Relaxed crystal structures

Zr2ZnN (Cmcm), relaxed in PBEsol:
{"group": "Cmcm", "cell": {"a": 3.243, "b": 16.956, "c": 4.425}, "sites": [["Zr", "4c", 0, 0.1058, 0.25], ["Zr", "4c", 0, 0.29, 0.25], ["Zn", "4c", 0, 0.4603, 0.25], ["N", "4c", 0, 0.6974, 0.25]]}
